Relaxed point defects in HfMoC2 (R3m)

Each is one defect in a periodic cell, named by the atoms that it adds and removes. Nearby atoms may have rearranged, and its site needn't be the most stable one. Unless it was free, the lattice is the bulk crystal's, which may come from another functional.

One interstitial H atom (C26HHf13Mo13), relaxed in r2SCAN with the lattice free:
53
Lattice="4.6821 4.4904 -5.4422 1.5611 -6.291 -5.4455 -9.3636 -8.986 -5.446" pbc="T T T"
C -3.11 -9 -14.799
Mo -1.556 -8.096 -13.442
C -4.681 -11.687 -12.201
C -3.113 -8.996 -12.196
C -1.556 -6.302 -12.199
Hf -6.237 -12.587 -10.872
Hf -4.681 -9.894 -10.87
Hf -3.117 -7.2 -10.874
Hf 0.003 -7.198 -10.875
Hf -1.551 -4.506 -10.873
Hf 1.56 -4.503 -10.875
C -6.239 -10.793 -9.35
C -4.684 -8.092 -9.352
C -3.11 -5.399 -9.354
C 1.554 -2.703 -9.351
C 4.686 -2.735 -9.405
C -1.561 -8.096 -9.35
C 0.006 -5.399 -9.348
C -1.558 -2.701 -9.349
H 4.679 -1.596 -9.207
Mo -7.798 -9.895 -8.001
Mo -4.681 -9.89 -7.999
Mo -6.239 -7.194 -7.994
Mo -3.126 -7.192 -8.001
Mo 0.003 -7.201 -8.002
Mo -4.632 -4.499 -7.978
Mo -1.555 -4.5 -7.999
Mo 1.567 -4.496 -7.999
Mo -0.002 -1.806 -7.996
Mo 3.072 -1.805 -7.975
Mo 4.684 0.879 -7.993
C -7.785 -8.092 -6.763
C -4.685 -8.093 -6.757
C -1.565 -8.098 -6.765
C -3.119 -5.395 -6.753
C 0.005 -5.403 -6.763
C -1.559 -2.703 -6.754
C 0 -0.008 -6.752
C 3.114 -0.016 -6.752
C 4.688 2.677 -6.762
C 1.553 -2.704 -6.745
Hf -9.333 -8.994 -5.469
Hf -1.582 -6.299 -5.465
Hf -4.687 -6.296 -5.425
Hf -3.119 -3.597 -5.424
Hf 0.001 -3.605 -5.432
Hf 1.557 -0.906 -5.422
Hf 3.121 1.784 -5.445
C -4.684 -4.497 -3.905
C -1.567 -4.504 -3.909
C 0.002 -1.812 -3.904
C 1.565 0.895 -3.905
Mo -3.124 -3.602 -2.554

One interstitial F atom (C32FHf16Mo16), relaxed in r2SCAN with the lattice free:
65
Lattice="-6.2628 -3.6158 -5.436 -0.0676 -7.189 5.4847 -6.2597 3.536 5.4847" pbc="T T T"
Mo -6.169 -3.579 -2.54
C -7.821 -4.533 -1.399
C -3.101 -1.808 -1.395
C -6.247 -7.206 -1.276
C -4.681 -4.503 -1.328
C -9.349 -1.833 -1.276
C -6.225 -1.829 -1.328
Hf -7.835 -8.132 0.046
Hf -6.282 -5.413 0.033
Hf -7.814 -2.76 0.033
Hf -10.945 -2.746 0.046
Hf -4.696 -2.729 -0.047
Hf -1.587 -2.666 0.034
Hf -6.197 -0.059 0.029
Hf -3.088 -0.067 0.034
Hf -9.39 -5.439 0.073
F -1.179 -0.698 1.137
C -3.18 -3.503 1.539
C -4.609 -1.028 1.539
C -6.253 -9.004 1.55
C -7.82 -6.328 1.577
C -4.7 -6.295 1.562
C -9.375 -3.635 1.577
C -6.275 -3.64 1.577
C -3.246 -1.891 1.568
C -10.909 -0.94 1.55
C -7.787 -0.949 1.562
Mo -7.828 -8.14 2.924
Mo -4.705 -8.096 2.89
Mo -9.374 -5.43 2.93
Mo -6.262 -5.436 2.926
Mo -3.175 -5.422 2.932
Mo -10.948 -2.735 2.924
Mo -7.824 -2.732 2.926
Mo -9.349 -0.053 2.89
Mo -6.268 -0.065 2.932
Mo -4.795 -2.786 2.988
Mo -1.61 -2.826 3.013
Mo -3.237 -0.007 3.013
C -10.898 -6.309 4.135
C -7.82 -6.344 4.17
C -4.695 -6.344 4.185
C -1.594 -6.303 4.15
C -6.295 -3.652 4.211
C -9.389 -3.626 4.17
C -3.19 -3.648 4.205
C -4.74 -0.965 4.205
C -7.827 -0.92 4.185
C -6.241 1.745 4.15
Hf -12.409 -7.181 5.382
Hf -9.376 -7.24 5.502
Hf -10.943 -4.526 5.502
Hf -7.834 -4.541 5.502
Hf -4.701 -4.547 5.525
Hf -9.394 -1.827 5.513
Hf -6.273 -1.823 5.525
C -6.281 -5.457 7.044
C -3.147 -5.466 7.04
C -9.399 -5.444 7.023
C -7.851 -2.737 7.044
C -4.706 -2.735 7.03
C -6.292 -0.019 7.04
Mo -7.849 -4.549 8.38
Mo -4.702 -4.539 8.376
Mo -6.267 -1.829 8.376
